Relaxed structures from a DFT study of an O vacancy near the interface of amorphous Al2O3 on amorphous InGaZnO4

They can include metastable forms and reference structures, such as a clean host or a free molecule. Learned potentials proposed many of the starting structures, and made any amorphous part.

A reaction's end (Al52Ga20HIn20O157Zn20, charge +1), relaxed in HSE06:
270
Lattice="11 0 0 0 11 0 0 0 25.6374" pbc="T T T"
O 7.581 9.476 0.213
O 0.265 9.915 0.232
Ga 8.307 3.75 0.297
In 2.593 3.949 0.485
Zn 6.909 0.238 0.629
Zn 3.552 0.539 0.649
O 5.698 7.205 0.642
In 9.405 9.074 1.049
Ga 5.691 5.317 1.066
O 8.989 5.321 1.075
In 3.576 7.517 1.063
O 1.39 7.713 1.119
O 5.843 3.224 1.163
In 10.959 6.135 1.152
O 3.839 5.397 1.285
O 3.067 2.201 1.623
O 9.079 2.674 1.608
Zn 10.988 2.885 1.615
O 3.338 9.807 1.575
O 0.4 0.956 1.729
Zn 1.46 9.643 1.825
O 0.918 4.468 2.187
O 5.808 0.275 2.303
Ga 5.803 2.096 2.548
O 9.648 7.53 2.524
O 8.81 10.555 2.493
O 6.376 5.568 2.861
Zn 8.439 5.792 2.921
Ga 10.376 0.287 3.08
O 4.285 7.698 3.079
Ga 2.844 2 3.417
In 4.277 9.874 3.449
Zn 8.831 2.849 3.509
O 0.406 9.713 3.496
O 1.049 6.705 3.717
O 7.149 2.03 3.811
O 4.597 2.65 3.867
Zn 4.99 4.66 3.969
Ga 1.353 4.86 3.964
Ga 10.732 7.969 3.96
O 2.904 0.33 4.124
In 7.381 10.888 4.124
O 9.275 4.535 4.264
Zn 2.863 7.114 4.254
In 5.998 7.318 4.301
O 1.659 2.991 4.364
O 6.018 9.379 4.416
O 10.109 1.44 4.491
O 3.21 5.179 4.568
O 7.879 6.906 5.021
Zn 1.61 10.162 5.028
O 2.97 8.813 5.144
Ga 5.702 2.373 5.481
O 6.152 4.179 5.522
O 8.728 10.041 5.518
Zn 0.111 2.935 5.647
O 10.621 8.1 5.761
O 6.587 0.86 5.945
O 0.842 4.874 5.878
In 8.191 5.001 5.938
O 5.09 6.821 6.173
In 2.781 3.987 6.342
In 9.766 0.507 6.48
O 4.13 2.266 6.566
In 8.64 8.209 6.586
Zn 0.264 6.504 6.703
O 0.82 10.702 6.737
In 3.854 8.261 6.936
O 9.73 2.562 7.047
Zn 2.727 0.895 7.105
O 1.48 2.49 7.163
O 4.181 10.356 7.334
Zn 5.601 5.361 7.44
O 9.37 6.283 7.362
O 1.726 7.646 7.619
In 6.351 10.788 7.666
O 7.402 4.412 7.785
O 7.061 8.801 7.876
Ga 0.805 9.25 7.905
O 3.963 4.436 7.991
O 8.418 0.392 8.145
In 8.062 2.524 8.473
Ga 4.392 2.666 8.521
O 6.061 1.827 8.643
O 10.123 9.027 8.664
In 0.229 2.982 8.771
Zn 8.552 5.483 8.991
O 4.189 8.275 9.027
O 3.299 1.138 9.113
Ga 3.867 10.18 9.216
O 1.964 9.732 9.341
O 5.905 6.013 9.406
O 10.91 1.1 9.615
O 9.415 3.762 9.611
Zn 2.28 7.562 9.589
In 6.259 8.058 9.652
O 5.633 10.341 9.93
O 1.63 3.851 10.006
In 9.323 10.883 9.97
Zn 1.618 0.465 10.117
Ga 9.981 7.87 10.159
O 8.34 6.978 10.256
O 4.519 3.328 10.371
O 0.507 6.93 10.415
Ga 4.705 5.177 10.507
Zn 6.102 1.293 10.563
O 8.063 1.482 10.597
O 3.226 6.361 10.794
Ga 2.834 2.945 11.132
O 9.685 9.341 11.315
In 9.207 2.867 11.634
In 1.247 5.332 11.59
O 2.129 1.365 11.704
O 3.417 9.266 11.84
O 5.91 8.277 11.95
Zn 7.525 6.162 11.957
Ga 4.204 7.387 12.064
O 10.827 3.88 12.242
O 5.371 5.736 12.22
Zn 5.113 10.196 12.172
O 5.292 1.109 12.279
O 7.921 4.357 12.449
O 2.836 4.178 12.459
O 10.1 1.2 12.827
Ga 0.947 1.261 13.088
Ga 9.781 8.876 13.102
O 8.345 7.606 13.235
Ga 2.312 9.122 13.325
O 0.548 8.27 13.403
Zn 4.224 4.702 13.614
O 3.213 7.342 13.572
O 0.806 5.59 13.722
Ga 6.723 8.287 13.744
Ga 5.892 1.801 13.811
O 1.522 10.739 13.922
O 7.666 2.214 14.043
Al 0.08 4.04 13.999
O 6.428 10.06 13.981
Al 7.894 4.004 14.157
O 1.005 2.588 14.315
O 5.246 3.304 14.605
O 9.512 9.929 14.564
Al 0.672 7.008 14.65
In 9.349 1.06 14.806
O 9.513 3.894 14.848
O 7.374 5.465 15.074
O 3.159 9.268 15.096
H 5.35 0.962 15.197
O 5.769 7.596 15.251
O 4.11 5.72 15.402
Al 3.627 7.534 15.36
O 10.185 7.22 15.564
Al 6.375 10.715 15.587
Al 1.979 10.45 15.667
O 1.947 6.871 15.826
O 2.935 3.518 15.877
Al 5.798 5.812 15.947
Al 8.608 6.494 16.048
Al 9.865 8.969 16.027
Al 1.362 2.571 16.088
Al 2.326 5.141 16.144
O 7.885 0.306 16.223
O 2.238 1.054 16.243
O 0.613 4.318 16.218
Al 4.558 3.13 16.335
O 8.208 8.286 16.317
O 10.525 1.916 16.428
O 0.484 9.672 16.364
Al 9.868 3.633 16.693
O 5.583 9.743 16.785
O 5.709 4.303 16.983
Al 6.582 8.256 16.995
O 8.057 2.841 17.212
O 8.941 5.172 17.198
O 3.99 7.695 17.306
O 6.762 6.484 17.385
O 2.747 10.213 17.62
O 4.41 1.978 17.689
Al 7.321 4.359 17.67
Al 7.934 1.185 17.763
Al 4.207 9.354 17.83
O 2.53 5.266 17.897
Al 2.71 1.126 18.035
O 1.551 2.597 18.064
Al 0.99 9.622 18.082
Al 2.756 6.925 18.364
O 10.322 3.529 18.526
O 6.525 0.556 18.612
Al 1.155 4.34 18.637
O 1.411 8.008 18.595
O 10.204 9.116 18.555
O 9.353 0.845 18.745
Al 10.922 1.816 18.691
O 6.807 8.554 18.747
O 0.883 0.225 18.842
O 0.127 5.787 18.882
Al 7.257 6.84 19.2
Al 5.184 1.582 19.343
Al 9.485 5.089 19.251
Al 10.729 7.476 19.296
O 7.52 4.801 19.362
O 8.984 6.877 19.378
O 4.574 9.394 19.606
Al 9.498 10.327 19.648
O 3.456 0.964 19.718
Al 6.404 10.019 19.802
O 3.488 6.777 19.959
O 1.882 4.281 20.344
O 6.012 2.857 20.389
O 5.973 6.438 20.358
O 0.476 1.937 20.464
O 8.014 10.236 20.514
Al 0.965 0.214 20.731
O 5.59 0.422 20.833
Al 6.165 4.667 20.792
Al 4.856 7.813 20.75
O 2.132 9.847 20.849
Al 3.807 10.594 20.876
O 9.815 4.731 20.962
O 0.16 7.507 21.013
Al 2.966 5.508 21.062
O 10.457 10.366 21.082
O 6.208 8.847 21.442
Al 1.314 3.04 21.48
O 4.392 4.596 21.627
Al 6.604 1.711 21.778
Al 0.093 5.812 21.837
Al 1.707 8.215 21.781
O 3.621 8.252 22.015
Al 7.609 9.659 22.132
O 8.27 2.375 22.227
O 1.855 6.304 22.172
O 7.203 4.885 22.301
Al 8.888 4.228 22.395
O 0.989 0.491 22.538
O 2.708 2.461 22.471
O 0.473 4.007 22.653
O 3.89 10.985 22.707
Al 4.15 3.385 22.899
Al 10.611 10.254 22.876
O 6.999 0.141 22.989
O 9.064 9.092 22.983
O 5.625 2.434 23.096
O 9.799 5.964 23.088
Al 2.472 0.86 23.289
O 0.784 8.884 23.273
O 5.047 6.467 23.606
Al 4.152 7.924 23.638
Al 6.59 5.773 23.715
Al 5.358 10.855 23.701
Al 8.694 1.732 23.843
Al 9.283 7.48 23.761
O 9.986 0.539 24.171
O 9.321 3.554 24.189
O 7.589 7.178 24.191
O 5.368 9.152 24.23
Al 0.107 3.928 24.334
O 4.063 3.483 24.664
O 2.835 8.059 24.767
O 2.146 0.529 24.945
Al 5.72 2.664 25.002
Al 1.047 8.406 25.009
O 6.697 4.622 25.102
O 5.196 0.829 25.19
O 7.505 1.974 25.16
O 1.006 5.125 25.231
O 10.274 7.673 25.223
Al 6.554 8.232 25.183
O 0.575 2.563 25.334
Al 0.438 0.741 25.486

A reaction's end (Al52Ga20HIn20O157Zn20, charge +1), relaxed in HSE06:
270
Lattice="11 0 0 0 11 0 0 0 25.6374" pbc="T T T"
O 7.573 9.477 0.214
O 0.267 9.914 0.225
Ga 8.292 3.761 0.315
In 2.58 3.95 0.491
Zn 6.911 0.245 0.639
O 5.68 7.194 0.621
Zn 3.553 0.546 0.669
Ga 5.678 5.314 1.074
O 8.972 5.333 1.081
In 3.564 7.516 1.067
O 1.382 7.714 1.12
In 9.401 9.08 1.051
O 5.834 3.23 1.166
In 10.95 6.136 1.169
O 3.828 5.397 1.285
O 3.062 2.209 1.63
O 9.076 2.681 1.609
Zn 10.983 2.883 1.624
O 3.337 9.802 1.569
O 0.396 0.956 1.729
Zn 1.46 9.646 1.825
O 0.914 4.466 2.189
O 5.795 0.284 2.296
O 9.65 7.535 2.521
O 8.805 10.564 2.481
Ga 5.799 2.101 2.555
O 6.369 5.569 2.858
Zn 8.432 5.802 2.936
Ga 10.371 0.285 3.083
O 4.287 7.695 3.073
Ga 2.843 2.008 3.426
In 4.275 9.872 3.446
Zn 8.835 2.848 3.516
O 0.407 9.716 3.491
O 1.053 6.704 3.706
O 7.152 2.028 3.809
O 4.596 2.652 3.875
Zn 4.99 4.663 3.98
Ga 1.352 4.86 3.969
Ga 10.739 7.97 3.955
O 2.903 0.33 4.109
In 7.381 10.894 4.131
O 9.284 4.537 4.259
Zn 2.869 7.11 4.257
In 6.002 7.321 4.295
O 1.65 2.992 4.366
O 6.022 9.38 4.4
O 10.11 1.445 4.485
O 3.209 5.177 4.572
O 7.886 6.901 5.003
Zn 1.616 10.168 5.026
O 2.974 8.817 5.131
Ga 5.697 2.377 5.494
O 6.158 4.181 5.52
O 8.746 10.046 5.496
Zn 0.118 2.942 5.664
O 10.625 8.103 5.75
O 6.575 0.858 5.949
O 0.848 4.885 5.881
In 8.207 4.999 5.937
O 5.081 6.825 6.154
In 2.782 4.004 6.363
In 9.773 0.512 6.475
O 4.129 2.283 6.579
In 8.646 8.215 6.574
Zn 0.27 6.517 6.704
O 0.83 10.714 6.729
In 3.863 8.277 6.929
O 9.733 2.566 7.043
Zn 2.724 0.909 7.123
O 1.483 2.508 7.179
O 4.161 10.37 7.326
Zn 5.615 5.372 7.42
O 9.379 6.285 7.353
O 1.734 7.662 7.607
In 6.35 10.799 7.685
O 7.41 4.409 7.774
O 7.061 8.8 7.842
Ga 0.822 9.27 7.905
O 3.978 4.455 8.001
O 8.426 0.39 8.129
In 8.067 2.521 8.475
Ga 4.404 2.678 8.535
O 10.131 9.023 8.634
O 6.071 1.842 8.662
In 0.23 2.982 8.799
Zn 8.56 5.473 8.981
O 4.19 8.286 9.022
O 3.31 1.147 9.128
Ga 3.878 10.191 9.216
O 5.918 6.042 9.362
O 1.97 9.736 9.352
O 10.937 1.074 9.578
O 9.409 3.752 9.618
Zn 2.284 7.568 9.572
In 6.272 8.088 9.642
O 5.666 10.35 9.866
In 9.339 10.878 9.948
O 1.662 3.844 10.005
Zn 1.636 0.47 10.141
Ga 9.995 7.859 10.12
O 8.354 6.982 10.225
O 4.53 3.357 10.37
Ga 4.711 5.207 10.448
O 0.517 6.917 10.396
Zn 6.109 1.29 10.6
O 8.078 1.456 10.582
O 3.231 6.376 10.784
Ga 2.868 2.946 11.149
O 9.72 9.329 11.279
In 1.264 5.322 11.569
O 2.147 1.374 11.726
In 9.152 2.839 11.671
Zn 7.549 6.165 11.914
O 5.929 8.297 11.907
O 3.443 9.3 11.864
Ga 4.223 7.426 12.029
O 10.835 3.835 12.174
O 5.399 5.772 12.158
O 5.328 1.152 12.314
Zn 5.124 10.247 12.286
O 2.841 4.184 12.476
O 7.951 4.392 12.457
O 10.133 1.199 12.828
Ga 0.964 1.274 13.107
Ga 9.8 8.85 13.051
O 8.37 7.586 13.201
Ga 2.321 9.117 13.329
O 0.57 8.248 13.397
Zn 4.306 4.748 13.519
O 3.253 7.336 13.556
O 0.779 5.549 13.715
Ga 6.741 8.243 13.714
Al 0.031 4.005 13.907
O 1.521 10.739 13.938
Ga 5.886 1.687 13.999
O 7.739 2.216 13.966
O 6.415 9.99 13.964
Al 7.851 3.999 14.16
O 1 2.614 14.346
O 5.427 3.446 14.51
O 9.523 9.917 14.495
Al 0.68 6.971 14.635
In 9.319 1.043 14.787
O 9.525 3.938 14.86
O 7.39 5.492 15.079
O 3.123 9.238 15.116
O 5.766 7.604 15.249
Al 3.637 7.512 15.347
O 4.132 5.695 15.404
O 10.197 7.202 15.545
Al 6.312 10.812 15.508
Al 1.942 10.42 15.672
O 1.961 6.826 15.803
O 2.979 3.47 15.877
Al 9.849 8.958 15.939
Al 5.823 5.848 15.954
Al 8.625 6.477 16.047
Al 1.372 2.555 16.116
Al 4.663 3.219 16.147
Al 2.383 5.113 16.149
O 7.905 0.213 16.228
O 2.213 1.01 16.305
O 8.232 8.272 16.303
O 10.518 1.905 16.431
O 0.668 4.291 16.407
O 0.437 9.661 16.383
Al 9.871 3.62 16.69
O 5.553 9.795 16.761
O 5.725 4.335 16.987
Al 6.601 8.313 16.959
H 5.027 1.178 17.159
O 8.039 2.8 17.195
O 8.93 5.151 17.208
O 3.991 7.678 17.301
O 6.763 6.53 17.386
O 4.633 1.972 17.546
Al 7.948 1.135 17.734
Al 7.332 4.322 17.673
O 2.703 10.142 17.65
Al 4.202 9.332 17.819
O 2.577 5.249 17.906
Al 2.47 0.967 18.121
O 1.542 2.552 18.105
Al 0.938 9.563 18.1
Al 2.766 6.91 18.364
O 10.277 3.503 18.545
Al 1.127 4.343 18.541
O 6.519 0.551 18.616
O 1.395 7.96 18.596
O 10.212 9.101 18.646
Al 10.876 1.819 18.722
O 6.822 8.591 18.724
O 9.341 0.814 18.765
O 0.879 0.207 18.853
O 0.1 5.769 18.873
Al 7.244 6.859 19.17
Al 9.466 5.072 19.265
Al 10.714 7.447 19.316
Al 5.242 1.565 19.424
O 7.507 4.776 19.361
O 8.965 6.861 19.397
O 3.517 0.956 19.614
O 4.569 9.385 19.604
Al 9.466 10.306 19.69
Al 6.392 9.995 19.815
O 3.482 6.779 19.969
O 1.851 4.283 20.312
O 5.972 6.443 20.34
O 6.028 2.846 20.417
O 0.464 1.912 20.485
O 7.985 10.249 20.549
Al 0.921 0.201 20.789
Al 6.171 4.675 20.788
Al 4.842 7.798 20.762
O 2.12 9.871 20.842
O 5.578 0.414 20.851
Al 3.803 10.581 20.873
O 9.809 4.717 20.975
Al 2.949 5.488 21.039
O 0.156 7.49 21.027
O 10.423 10.365 21.125
O 6.195 8.835 21.442
Al 1.303 3.055 21.462
O 4.383 4.58 21.599
Al 6.616 1.698 21.828
Al 0.094 5.797 21.847
Al 1.698 8.201 21.793
O 3.604 8.276 22.014
O 1.861 6.292 22.171
Al 7.583 9.65 22.16
O 8.273 2.369 22.256
O 7.196 4.886 22.302
O 2.702 2.452 22.44
Al 8.88 4.236 22.41
O 0.971 0.475 22.578
O 0.481 4.008 22.66
O 3.876 10.991 22.702
Al 4.138 3.387 22.893
Al 10.587 10.242 22.92
O 6.966 0.133 22.999
O 9.043 9.087 23.007
O 5.615 2.443 23.105
O 9.792 5.957 23.095
Al 2.464 0.869 23.299
O 0.77 8.87 23.278
O 5.032 6.462 23.555
Al 4.139 7.918 23.635
Al 6.573 5.772 23.715
Al 5.332 10.85 23.718
Al 9.271 7.469 23.774
Al 8.713 1.758 23.878
O 9.974 0.539 24.199
O 9.322 3.563 24.202
O 7.573 7.175 24.191
O 5.356 9.144 24.228
Al 0.108 3.937 24.342
O 4.042 3.483 24.657
O 2.825 8.048 24.763
O 2.153 0.541 24.956
Al 5.708 2.671 25.007
Al 1.04 8.395 25.016
O 6.68 4.62 25.097
O 5.186 0.834 25.194
O 7.497 1.981 25.168
O 0.997 5.137 25.237
O 10.263 7.671 25.229
Al 6.547 8.235 25.188
O 0.576 2.568 25.335
Al 0.444 0.743 25.498
